Relaxed structures: amorphous Ba34Ti7Te59 oxide

A learned potential made each cell by melting and quenching, and DFT then relaxed it at 0 K.

A cell of the glass, with its volume free (Ba13O63Te22Ti3), relaxed in r2SCAN+rVV10:
101
Lattice="12.1874 0 0 0 12.1874 0 0 0 12.1874" pbc="T T T"
O 5.611 9.626 0.01
O 11.289 0.99 0.118
O 2.807 7.268 0.227
Te 2.593 3.737 0.392
Te 3.879 10.135 0.442
O 8.754 11.525 0.611
O 7.074 4.639 0.93
Te 11.746 6.047 0.923
O 5.713 6.957 0.987
Ba 5.575 1.364 1.135
Ti 7.013 8.414 1.237
O 10.579 7.464 1.447
O 4.175 11.503 1.645
Te 12.099 1.171 1.803
O 0.615 11.634 1.847
O 2.288 2.895 2.11
Te 3.121 7.186 2.079
O 4.745 3.911 2.263
O 10.869 5.096 2.333
O 3.85 8.945 2.262
O 7.061 10.118 2.276
O 7.961 7.42 2.483
Te 8.631 11.077 2.589
O 1.414 7.539 2.695
O 7.837 0.653 2.803
O 10.484 0.802 2.865
Te 6.61 4.8 2.883
Ti 9.555 6.491 2.874
O 6.983 2.911 3.036
Te 8.993 2.311 3.156
Ti 3.6 3.052 3.389
O 8.47 4.943 3.489
O 4.245 1.465 3.722
Ba 2.937 11.199 3.862
O 10.09 7.065 4.417
O 1.053 0.751 4.643
O 8.216 11.017 4.711
O 3.166 3.986 4.931
O 8.971 2.124 4.978
O 4.86 6.5 4.958
Ba 0.442 7.618 5.054
O 5.974 4.13 5.299
O 2.955 8.675 5.331
Te 11.884 11.84 5.326
Ba 6.288 1.488 5.394
Te 4.773 8.297 5.358
Te 9.208 9.545 5.532
O 0.774 10.319 5.626
O 7.756 8.5 5.907
Ba 7.911 5.984 6.032
O 4.604 11.374 6.191
Te 4.436 4.485 6.322
O 0.896 5.141 6.509
Ba 1.628 2.262 6.845
O 4.362 2.732 7.023
Te 11.018 4.882 7.015
O 11.929 0.321 7.064
O 10.761 8.116 7.147
O 9.49 10.518 7.17
Te 6.052 10.714 7.241
O 4.722 8.183 7.302
O 11.291 3.107 7.499
O 6.87 0.171 7.642
Ba 9.38 1.091 7.753
Ba 2.587 10.306 7.862
O 6.097 5.734 8.017
O 7.19 2.902 8.113
O 9.407 5.089 8.063
Te 11.258 9.547 8.24
Te 1.628 5.662 8.326
O 11.862 5.652 8.635
O 7.206 8.207 8.823
O 1.889 3.916 8.865
O 0.772 8.399 8.88
O 5.114 10.676 8.859
O 2.436 0.655 9.01
Te 5.632 7.273 8.968
Ba 5.086 1.545 9.35
Te 7.712 4.001 9.497
O 10.195 9.342 9.747
O 8.969 2.685 10.16
Ba 9.407 6.968 10.225
O 9.563 0.05 10.322
Ba 11.55 3.351 10.257
O 1.643 6.13 10.33
Ba 7.47 10.372 10.417
O 1.167 10.793 10.471
O 6.222 3.673 10.708
O 6.667 6.403 10.714
Te 1.663 8.002 10.683
Te 2.02 0.243 10.794
O 7.003 0.748 11.166
O 3.771 11.727 11.155
O 0.083 8.02 11.623
Te 8.801 1.08 11.676
O 10.725 5.349 11.708
O 3.62 2.41 11.784
Te 5.694 5.415 11.984
O 0.922 3.211 12.083
Ba 11.146 10.331 12.127
O 8.169 8.553 12.163

A cell of the glass, with its volume free (Ba13O63Te23Ti2), relaxed in r2SCAN+rVV10:
101
Lattice="12.2965 0 0 0 12.2965 0 0 0 12.2965" pbc="T T T"
O 3.469 2.48 0.025
O 2.579 9.837 0.189
O 8.628 7.545 0.299
O 0.298 8.196 0.316
O 0.627 0.565 0.531
Te 2.077 7.673 0.617
O 1.417 5.762 0.93
Te 0.153 2.312 1.043
Te 5.63 4.069 1.038
O 9.353 4.246 1.095
O 6.765 5.644 1.154
Ba 11.689 10.476 1.344
Ba 3.204 0.18 1.422
O 10.707 1.725 1.512
O 5.948 12.211 1.492
Te 7.653 0.682 1.684
O 8.754 11.513 2.128
O 3.74 5.176 2.493
Te 9.747 3.307 2.633
O 11.48 3.968 2.811
Te 1.912 5.074 2.777
O 10.145 9.049 2.887
O 1.742 1.719 3.089
O 1.523 10.745 3.072
Te 8.353 8.683 3.187
O 1.397 6.795 3.492
O 7.198 0.745 3.744
O 6.755 4.572 3.732
Te 2.629 9.401 3.749
O 4.395 0.786 3.83
O 8.764 6.95 3.814
Te 5.699 11.78 3.963
O 9.426 4.488 4.381
O 11.769 1.33 4.627
Ba 9.676 12.045 4.647
Te 1.29 0.92 4.696
Ba 4.573 3.416 4.733
O 3.829 10.417 4.745
O 2.451 5.011 4.92
O 8.489 9.668 4.873
Te 7.847 5.348 4.975
O 6.537 8.063 5.085
O 1.613 8.729 5.228
Ba 10.869 7.924 5.429
Ti 1.86 6.652 5.468
Ba 11.729 3.989 5.599
O 11.631 10.675 5.639
O 1.835 2.42 5.809
O 5.957 11.936 5.867
Te 4.69 7.274 5.959
O 5.377 5.583 6.239
O 0.43 6.31 6.321
O 7.273 3.725 6.473
Te 7.162 9.16 6.518
Te 4.307 0.082 6.947
O 4.752 1.91 7.015
O 9.644 2.475 7.037
O 10.262 5.743 6.957
O 3.063 6.931 7.01
Te 0.624 10.428 6.958
Te 7.773 2.025 7.137
O 8.559 8.185 7.249
O 5.589 8.105 7.436
O 12.115 8.893 7.614
O 9.398 12.174 7.6
Te 10.938 0.951 7.708
Te 2.213 2.748 7.881
O 0.339 3.247 7.96
O 2.205 0.902 8.063
O 11.956 11.451 8.316
O 5.11 11.805 8.48
Te 9.496 5.82 8.629
Ba 6.003 4.816 8.698
O 7.445 2.461 8.927
Ba 1.215 7.242 8.984
Ba 9.897 9.755 9.035
O 10.994 1.487 9.495
O 10.313 4.293 9.491
O 10.51 7.105 9.529
O 2.021 9.91 9.643
O 4.227 3.34 9.739
Ti 12.132 3.618 9.853
O 1.686 2.721 9.972
O 7.577 10.177 10.248
Ba 1.082 0.092 10.308
O 0.44 5.16 10.256
Ba 5.589 1.004 10.504
O 7.713 5.57 10.73
Te 3.486 9.904 10.801
Te 3.09 3.879 11.137
O 3.592 11.78 11.078
Ba 9.033 2.646 11.175
O 2.684 7.43 11.169
O 11.745 2.98 11.649
O 10.008 10.44 11.632
O 7.949 0.12 11.946
O 4.755 4.92 11.88
Te 7.062 6.815 11.941
Te 8.167 10.457 11.973
O 6.626 2.911 12.261
Ba 10.983 6.127 12.259

A cell of the glass, with its volume free (Ba13O63Te22Ti3), relaxed in r2SCAN+rVV10:
101
Lattice="12.2813 0 0 0 12.2813 0 0 0 12.2813" pbc="T T T"
Te 12.049 9.312 0.248
O 2.992 10.793 0.526
O 1.278 3.719 1.114
Te 1.057 1.818 1.215
Te 7.398 1.795 1.195
O 11.431 5.368 1.365
O 4.87 6.802 1.535
O 7.139 12.232 1.453
O 2.84 1.494 1.645
O 5.668 2.269 1.693
Ba 9.23 6.62 1.727
Ba 4.001 4.314 1.86
O 6.384 9.145 1.95
O 12.147 9.186 2.131
O 1.77 6.098 2.365
Te 2.674 10.777 2.395
O 3.163 8.99 2.497
O 9.28 9.181 2.613
Te 0.369 4.928 2.674
O 4.417 11.65 2.797
O 0.239 1.766 2.851
Te 5.501 7.84 2.943
O 8.317 4.013 3.093
O 7.015 6.68 3.196
Te 10.634 9.484 3.836
Ba 7.388 10.836 3.831
O 11.569 6.481 3.851
Te 4.527 0.939 3.971
O 5.632 4.481 4.108
O 10.35 11.285 4.068
Te 9.035 2.798 4.342
O 7.595 1.398 4.475
O 3.067 3.6 4.493
Ba 1.674 7.751 4.54
Ti 7.365 5.376 4.569
O 9.071 6.326 4.68
O 2.854 0.658 4.781
O 2.62 10.201 4.794
O 10.738 4 4.966
O 3.758 6.324 5.182
O 5.484 12.225 5.244
Ba 0.84 2.305 5.257
Te 4.333 4.565 5.474
Te 10.861 5.814 5.494
O 9.219 9.321 5.469
O 8.161 3.891 5.604
O 6.559 8.756 5.678
O 0.574 5.263 5.779
O 6.665 6.003 6.111
O 0.744 11.95 6.11
Te 2.49 11.355 6.244
Ti 7.092 1.066 6.302
Te 8.114 8.059 6.411
O 5.825 2.447 6.552
O 11.967 8.928 6.815
Ba 10.563 11.271 6.942
O 7.661 11.484 6.901
O 8.515 1.7 7.084
O 1.874 6.995 7.442
Ba 4.542 7.604 7.424
O 2.404 9.568 7.423
Te 1.537 5.165 7.528
Te 4.416 1.624 7.825
Ba 7.356 4.183 7.992
O 5.947 0.516 8.109
O 1.722 2.249 8.118
O 7.805 9.103 8.072
Te 6.504 10.599 8.136
Te 0.775 9.04 8.313
O 12.131 4.991 8.432
Te 11.285 2.91 8.58
O 0.388 10.814 8.828
O 10.888 0.882 8.965
O 4.88 3.016 9.003
O 9.691 3.501 9.259
O 5.295 5.53 9.254
O 3.559 0.63 9.417
O 7.756 6.488 9.405
O 2.39 5.282 9.452
O 9.998 10.666 9.643
Ba 8.252 1.082 9.684
Te 1.806 1.509 9.825
O 6.991 11.022 9.869
Ti 3.816 4.378 10.084
O 0.027 2.823 10.177
O 5.278 8.039 10.249
Te 9.297 7.418 10.341
Te 11.174 11.855 10.437
Te 6.213 6.499 10.679
O 2.774 2.804 10.825
O 9.952 5.946 11.198
Ba 0.242 5.283 11.266
O 9.833 0.178 11.627
O 4.114 5.119 11.621
O 7.909 7.807 11.57
O 6.931 1.82 11.663
O 0.796 7.894 11.927
Ba 4.549 0.539 12.09
Ba 3.383 8.112 12.245
O 10.345 8.61 12.177
Ba 8.152 10.325 12.271

A cell of the glass, with its volume free (Ba12O62Te22Ti3), relaxed in r2SCAN+rVV10:
99
Lattice="12.2309 0 0 0 12.2309 0 0 0 12.2309" pbc="T T T"
O 11.932 4.23 0.156
Ba 6.782 10.004 0.261
Ti 10.733 9.316 0.411
O 4.482 10.992 0.704
Ti 9.366 12.17 0.681
O 7.569 0.102 0.956
O 0.135 1.555 0.976
Te 3.962 0.31 1.528
Te 11.438 3.056 1.543
O 2.428 5.059 1.518
O 0.131 10.237 1.468
O 9.109 10.192 1.619
O 9.099 5.34 1.747
O 10.453 8.165 2.037
O 9.96 0.631 2.149
O 2.282 11.921 2.097
O 0.935 7.722 2.404
Te 1.624 9.571 2.385
O 6.584 9.495 2.8
O 0.416 3.548 2.944
Te 11.645 6.695 3.095
Te 8.665 4.295 3.183
Ti 2.222 4.589 3.156
Te 9.342 9.213 3.281
Ba 12.122 0.213 3.471
Ba 7.686 0.648 3.46
O 3.187 3.197 3.622
O 7.091 5.299 3.631
Te 5.128 9.686 3.894
O 5.03 11.538 3.879
O 3.297 6.056 4.02
O 10.412 10.514 4.013
O 1.189 10.034 4.118
O 6.177 2.647 4.246
O 0.776 5.882 4.302
O 9.914 5.032 4.359
O 10.913 7.717 4.473
O 9.971 1.904 4.714
Te 5.743 4.362 4.833
Ba 3.943 1.301 5.242
Ba 12.053 3.806 5.627
Te 2.387 6.585 5.556
O 5.961 9.326 5.598
O 7.798 11.547 5.62
O 1.365 1.06 5.668
O 7.23 4.435 6.071
O 8.884 9.037 6.169
Ba 11.585 9.57 6.212
O 2.131 4.945 6.346
O 4.368 6.617 6.384
Te 9.583 1.525 6.488
Ba 9.093 6.311 6.587
O 11.185 0.437 6.721
O 5.031 3.405 6.737
Te 7.438 10.09 6.673
O 11.801 6.78 7.162
O 10.064 3.161 7.252
Te 0.917 0.8 7.461
O 6.923 7.463 7.47
O 5.026 11.647 7.572
Te 6.711 3.203 7.682
O 3.054 1.328 7.901
O 0.609 2.581 7.853
Te 5.136 7.49 7.866
O 1.015 9.839 8.216
Ba 2.956 3.997 8.591
O 7.374 4.826 8.595
O 1.886 7.244 8.904
Te 12.121 7.24 8.945
Te 4.261 0.313 8.981
O 4.959 6.037 9.088
O 9.631 7.116 9.153
Te 2.499 9.277 9.174
O 9.882 9.833 9.191
Te 9.406 11.776 9.221
O 5.673 3.096 9.315
O 8.541 1.756 9.372
O 2.932 11.351 9.595
O 11.054 0.26 9.677
O 12.09 5.567 9.802
Te 8.532 8.464 9.786
Ba 11.159 2.981 9.855
Te 6.428 5.07 10.3
O 1.402 2.221 10.6
O 7.368 6.694 10.655
O 8.312 11.649 10.753
O 1.927 9.198 10.932
Te 7.791 1.958 11.083
O 8.044 3.9 11.059
O 3.184 4.216 11.157
Ba 0.86 11.781 11.429
O 9.052 8.602 11.601
Ba 9.883 5.986 11.731
O 9.459 1.739 11.939
Ba 1.673 6.582 11.886
O 11.66 8.041 11.888
O 10.655 11.014 11.974
O 3.399 1.199 12.113
Te 2.25 2.922 12.111

A cell of the glass, with its volume free (Ba13O61Te22Ti2), relaxed in r2SCAN+rVV10:
98
Lattice="12.2094 0 0 0 12.2094 0 0 0 12.2094" pbc="T T T"
Ba 10.409 3.173 0.218
Te 4.796 6.332 0.388
O 1.059 3.446 0.455
O 6.497 5.489 0.622
O 9.343 5.608 0.72
O 12.105 6.258 0.698
O 2.77 9.654 0.675
Te 1.654 8.005 0.81
O 0.092 9.034 0.946
Te 1.934 1.9 0.999
O 5.833 2.023 1.045
Te 7.493 1.035 1.19
Te 1.495 10.854 1.804
O 4.003 5.567 1.906
Te 10.659 6.491 1.913
O 11.824 1.748 2.154
O 8.45 2.153 2.302
Te 7.722 8.859 2.34
O 2.718 2.579 2.518
O 5.879 8.603 2.521
O 2.826 11.949 2.563
Ba 1.496 4.887 2.801
O 10.894 4.865 2.784
O 1.786 9.45 3.049
Te 10.778 0.473 3.065
O 7.791 10.514 3.149
O 0.014 11.457 3.261
Ba 5.434 3.516 3.395
Ba 5.132 11.098 3.354
O 0.076 7.105 3.505
O 8.428 7.716 3.728
O 6.391 5.74 4.246
Ba 4.206 7.41 4.197
Te 0.146 8.771 4.386
O 10.996 1.238 4.743
Ba 1.609 0.856 4.785
O 5.82 0.952 4.767
O 3.39 5.018 4.758
Ba 10.677 3.783 5.177
O 3.682 2.37 5.333
O 1.123 3.585 5.271
Te 7.692 6.537 5.265
O 1.729 8.271 5.309
O 4.02 9.966 5.367
O 8.214 3.303 5.617
O 10.221 10.744 5.802
O 6.668 7.946 5.903
O 11.283 8.165 6.009
Te 2.783 3.866 6.11
O 1.378 10.946 6.259
Te 8.678 12.191 6.261
Te 5.252 1.305 6.497
Ti 2.487 9.649 6.556
O 5.702 3.18 6.707
Te 9.7 9.191 6.785
O 4.114 7.858 6.85
Te 5.247 9.353 7.062
O 7.084 5.422 7.167
O 7.022 0.891 7.271
Te 7.606 3.594 7.322
O 8.128 10.654 7.274
Te 0.976 6.86 7.439
O 1.92 1.874 7.497
O 9.707 0.732 7.599
O 9.769 4.382 7.685
O 3.737 10.291 7.911
O 1.485 8.589 7.959
Ba 12.069 11.829 8.225
O 2.282 5.858 8.359
O 10.541 9.624 8.371
Ba 4.848 5.985 8.634
O 11.89 6.603 8.799
O 5.567 8.597 8.924
Te 9.972 5.453 9.217
Te 2.298 2.052 9.319
O 4.174 2.508 9.319
O 2.322 0.272 9.725
Ba 8.084 12.135 9.781
Te 7.32 8.496 9.956
O 11.121 4.394 10.186
O 8.423 4.805 10.383
Ba 3.846 10.483 10.487
O 11.056 1.048 10.607
O 6.462 6.919 10.637
Ba 11.269 8.524 10.626
Ba 1.363 5.214 10.74
O 0.261 10.818 10.68
O 5.507 0.519 10.855
O 6.723 9.885 11.008
Te 5.19 2.3 11.201
O 1.72 7.754 11.183
O 4.082 5.253 11.255
O 8.737 7.628 11.293
O 9.757 10.782 11.29
Ti 7.972 5.995 11.71
Te 11.268 11.784 11.729
O 8.24 1.604 11.801
O 3.411 2.189 11.893

A cell of the glass, with its volume free (Ba13O63Te22Ti3), relaxed in r2SCAN+rVV10:
101
Lattice="12.1874 0 0 0 12.1874 0 0 0 12.1874" pbc="T T T"
O 0.661 11.917 0.067
O 6.888 10.719 0.351
Te 2.458 2.316 0.572
O 2.175 7.525 0.63
Te 6.591 5.849 0.719
O 8.421 5.605 0.867
O 11.122 1.739 0.983
Te 0.317 5.718 0.974
O 9.846 8.899 0.955
O 6.603 7.665 1.095
O 8.516 2.504 1.171
O 3.483 3.531 1.479
O 11.008 4.789 1.542
Te 3.633 7.101 1.701
Te 9.315 0.984 1.851
O 4.087 8.913 1.978
O 12.028 7.332 2.109
O 1.973 10.482 2.133
O 2.246 1.096 2.374
Te 10.142 7.808 2.429
Te 0.911 11.918 2.6
Ba 7.113 9.878 2.889
O 4.73 11.34 2.868
O 7.635 0.379 2.951
Ba 9.059 4.321 3.167
O 3.024 6.615 3.385
O 9.858 1.672 3.54
O 6.699 5.781 3.56
O 10.712 9.09 3.618
Ba 4.718 4.057 3.692
Ti 3.773 9.794 3.672
Te 4.512 0.567 4.155
O 6.977 2.718 4.205
Te 0.713 3.617 4.201
O 8.251 7.965 4.507
O 5.063 8.962 4.462
O 1.125 11.824 4.498
O 11.77 5.077 4.572
Te 7.79 1.127 4.719
O 2.342 9.263 4.739
O 6.11 0.118 5.101
O 2.311 4.168 5.058
Ba 0.187 7.651 5.104
O 8.675 10.913 5.084
Te 7.109 6.657 5.164
O 3.699 11.424 5.191
O 0.016 2.555 5.54
O 4.245 2.05 5.903
O 8.302 5.395 5.867
Ti 1.885 10.695 5.927
Ba 11.187 0.213 6.038
Ba 3.805 7.309 6.106
O 4.66 4.753 6.322
Te 8.884 9.608 6.4
O 0.387 9.962 6.487
Te 3.494 3.414 6.93
Ba 10.615 4.296 6.895
O 9.512 1.981 6.973
O 7.17 9.423 7.062
O 1.691 0.064 7.241
O 10.718 6.986 7.264
O 1.605 7.352 7.436
O 2.973 9.733 7.375
O 9.503 10.975 7.706
Ba 5.397 11.293 7.755
O 6.888 1.356 7.913
Ba 6.771 5.1 8.362
Te 1.571 8.954 8.432
Te 8.6 1.596 8.546
O 4.853 6.938 8.531
O 4.666 3.428 8.623
O 0.71 2.97 8.73
O 3.647 0.981 9.01
O 11.731 11.926 9.033
Te 1.515 0.315 9.09
Te 10.984 7.056 9.098
O 8.551 3.372 9.17
O 11.542 5.153 9.218
Ti 10.117 11.022 9.496
O 9.265 6.579 9.641
Te 1.14 4.408 9.78
O 2.122 10.862 9.776
O 2.59 8.198 9.921
O 10.509 9.421 10.007
O 8.154 10.955 10.035
Te 4.509 2.179 10.157
Te 4.303 7.275 10.265
O 5.643 12.025 10.423
O 5.221 8.843 10.584
O 2.944 3.172 10.782
O 6.485 5.998 11.003
Ba 7.989 8.475 11.123
Te 7.279 12.047 11.309
O 10.179 12.065 11.25
Ba 9.807 4.296 11.384
Te 11.68 0.994 11.524
O 0.406 3.954 11.452
O 11.744 6.606 11.708
O 3.79 1.147 12.081
Ba 0.215 9.191 12.091
Ba 3.912 10.693 12.089
